Relaxed point defects in MnCo4Ge6 (I-42m)

Each is one defect in a periodic cell, named by the atoms that it adds and removes. Nearby atoms may have rearranged, and its site needn't be the most stable one. Unless it was free, the lattice is the bulk crystal's, which may come from another functional.

Rh in place of one Mn atom (Co24Ge36Mn5Rh, net moment 25.4 μB), relaxed in r2SCAN:
66
Lattice="-6.0773 0 8.5838 -6.0773 0 -8.5838 3.0386 -9.1159 4.2919" pbc="T T T"
Ge -5.172 -1.078 -6.119
Co -4.952 -5.003 -4.942
Co -7.25 -1.188 -4.938
Ge -6.07 -3.071 -4.285
Co -4.994 -1.104 -3.665
Ge -5.087 -5.104 -2.493
Ge -7.073 -0.997 -2.511
Ge -4.084 -8.247 -1.837
Ge -2.059 -4.064 -1.816
Ge -8.171 -3.994 -1.814
Ge -4.088 -2.037 -1.813
Co -1.887 -7.996 -0.666
Co -4.146 -4.129 -0.67
Co -2.04 -2.029 -0.677
Co -8.011 -1.878 -0.668
Ge -3.045 -6.095 -0.055
Mn -6.11 -6.093 0.009
Ge -6.101 -3.026 -0.019
Ge -0.026 -2.993 -0.01
Ge -3.002 -0.022 0.01
Co -4.101 -8.052 0.604
Co -1.917 -4.199 0.648
Co -8.073 -4.08 0.627
Co -10.182 -2.032 0.677
Co -4.197 -1.912 0.66
Ge -2.017 -8.132 1.767
Ge -10.148 -4.078 1.786
Ge -4.039 -4.044 1.763
Ge -2.098 -2.107 1.791
Ge -8.123 -2.002 1.79
Ge -4.955 -7.089 2.437
Ge -7.106 -4.951 2.449
Ge 1.008 -7.113 2.522
Ge -0.972 -5.117 2.492
Ge -5.113 -0.964 2.502
Co -6.977 -6.982 3.473
Co -1.112 -7.203 3.623
Co -5.014 -5.005 3.589
Co -7.198 -1.117 3.642
Ge -6.129 -9.074 4.269
Mn -3.022 -9.098 4.276
Ge -9.072 -6.157 4.29
Ge -3.027 -6.061 4.288
Mn -9.121 -3.039 4.281
Ge -6.063 -3.017 4.309
Mn -3.084 -3.049 4.291
Ge -9.109 -0.013 4.266
Ge -3.058 -0.01 4.312
Rh -8.528 -8.578 4.913
Co -4.921 -7.192 4.935
Co -7.196 -4.931 4.924
Co 1.06 -7.183 4.97
Co -1.115 -4.972 4.955
Co -5.023 -1.057 5.004
Ge -0.993 -7.066 6.087
Ge -7.02 -7.044 6.069
Ge -5.102 -5.098 6.055
Ge -7.077 -0.982 6.191
Ge -4.002 -8.142 6.785
Ge -4.051 -2.052 6.81
Co -1.919 -7.995 7.927
Co -4.2 -4.192 7.908
Mn -6.074 -6.106 8.581
Ge -3.044 -6.084 8.58
Co -4.1 -8.058 9.283
Ge -2.037 -8.111 10.473

Rh in place of one Co atom (Co23Ge36Mn6Rh, net moment 30.2 μB), relaxed in r2SCAN:
66
Lattice="-6.0773 0 8.5838 -6.0773 0 -8.5838 3.0386 -9.1159 4.2919" pbc="T T T"
Ge -5.07 -1.086 -6.085
Co -4.973 -4.969 -4.962
Co -7.158 -1.092 -4.953
Ge -3.047 -6.081 -4.299
Ge -6.082 -3.05 -4.277
Ge -9.113 -0.005 -4.268
Co -4.93 -1.167 -3.615
Ge -5.089 -5.086 -2.497
Ge -7.039 -0.975 -2.503
Ge -4.117 -8.123 -1.793
Ge -8.125 -4.021 -1.788
Ge -2.06 -4.013 -1.782
Ge -3.985 -2.06 -1.781
Rh -1.914 -7.998 -0.668
Co -4.172 -4.133 -0.662
Co -7.985 -1.908 -0.668
Co -1.892 -1.905 -0.653
Mn -6.118 -6.071 0.002
Ge -6.074 -3.016 -0.007
Mn -6.083 -0.009 0.03
Ge -3.128 -6.028 0.053
Co -4.195 -7.98 0.676
Co -8.015 -4.129 0.658
Co -1.94 -4.13 0.67
Co -10.19 -1.956 0.656
Co -4.12 -1.93 0.666
Ge -2.094 -8.177 1.845
Ge -10.108 -4.05 1.781
Ge -4.042 -4.006 1.803
Ge -8.091 -2.026 1.782
Ge -2.021 -2.035 1.792
Ge -5.095 -7.051 2.508
Ge 0.961 -7.062 2.49
Ge -7.078 -5.059 2.503
Ge -0.999 -5.097 2.498
Ge -5.043 -0.989 2.501
Co -7.185 -7.168 3.615
Co -1.124 -7.194 3.636
Co -4.972 -4.961 3.631
Co -7.128 -1.098 3.616
Mn -9.09 -9.095 4.326
Ge -6.085 -9.111 4.283
Ge 0.008 -9.111 4.287
Ge -3.037 -6.063 4.287
Mn -9.109 -3.063 4.274
Ge -6.06 -3.03 4.295
Mn -3.017 -3.04 4.29
Ge -9.058 -0.104 4.342
Co -4.936 -7.202 4.934
Co 1.088 -7.17 4.95
Co -7.218 -4.921 4.933
Co -1.106 -4.973 4.96
Co -4.938 -1.12 4.96
Ge -7.022 -7.008 6.013
Ge -1.012 -7.072 6.082
Ge -5.097 -5.089 6.061
Ge -7.011 -0.972 6.104
Ge -4.035 -8.116 6.798
Ge -3.997 -2.066 6.789
Co -1.936 -8.016 7.923
Co -4.157 -4.167 7.91
Ge -3.032 -6.077 8.58
Mn -6.048 -6.04 8.579
Ge -6.066 -3.044 8.574
Co -4.152 -7.999 9.249
Ge -2.054 -8.123 10.373

Rh in place of one Ge atom (Co24Ge35Mn6Rh, net moment 30.7 μB), relaxed in r2SCAN:
66
Lattice="-6.0773 0 8.5838 -6.0773 0 -8.5838 3.0386 -9.1159 4.2919" pbc="T T T"
Ge -4.986 -1.133 -6.113
Co -5.085 -5.055 -4.97
Co -7.103 -1.072 -4.973
Mn -3.013 -9.103 -4.253
Ge -3.084 -6.074 -4.314
Ge -6.112 -3.063 -4.264
Ge -9.092 -0.055 -4.254
Co -4.893 -1.236 -3.716
Ge -5.128 -5.142 -2.484
Ge -6.758 -0.739 -2.415
Ge -4.102 -8.124 -1.827
Ge -2.103 -4.048 -1.782
Ge -8.175 -3.921 -1.767
Ge -3.991 -2.107 -1.814
Co -2.043 -8.166 -0.832
Co -1.903 -1.907 -0.669
Co -7.896 -1.822 -0.659
Co -4.164 -4.222 -0.631
Ge -3.124 -0.007 -0.081
Mn -0.085 -6.154 0.025
Mn -6.056 -6.085 0.017
Ge -6.063 -3.045 -0.032
Ge -0.076 -9.027 0.136
Ge -2.899 -6.184 0.133
Co -4.207 -7.979 0.585
Co -10.125 -2.027 0.633
Co -8.096 -4.052 0.676
Co -1.985 -4.106 0.668
Co -4.088 -1.994 0.675
Rh -1.762 -7.924 1.72
Ge -10.194 -4.109 1.793
Ge -4.085 -4.069 1.802
Ge -8.05 -1.957 1.783
Ge -1.977 -2.001 1.779
Ge -5.053 -7.065 2.471
Ge 0.832 -7.137 2.452
Ge -1.106 -5.163 2.492
Ge -7.138 -5.036 2.488
Ge -5.051 -1.02 2.494
Co -7.179 -7.141 3.588
Co -5.05 -4.995 3.627
Co -7.144 -1.058 3.65
Co -1.08 -7.073 3.918
Ge -6.1 -9.11 4.241
Mn -2.9 -8.922 4.231
Mn -9.115 -3.036 4.239
Ge -3.08 -6.04 4.322
Ge -6.098 -3.033 4.314
Mn -3.022 -3.021 4.275
Co -5.001 -7.188 4.94
Co 1.134 -7.245 4.92
Co -7.235 -4.964 4.952
Co -1.184 -4.889 5.015
Co -4.93 -1.142 4.967
Ge -7.133 -7.112 6.034
Ge -5.169 -5.138 6.113
Ge -7.021 -0.959 6.1
Ge -0.949 -7.019 6.197
Ge -4.068 -8.132 6.779
Ge -3.94 -2.083 6.787
Co -1.956 -8.062 7.933
Co -4.214 -4.217 7.929
Ge -3.018 -6.079 8.57
Ge -6.081 -3.04 8.552
Co -4.163 -7.988 9.225
Ge -2.071 -8.126 10.369
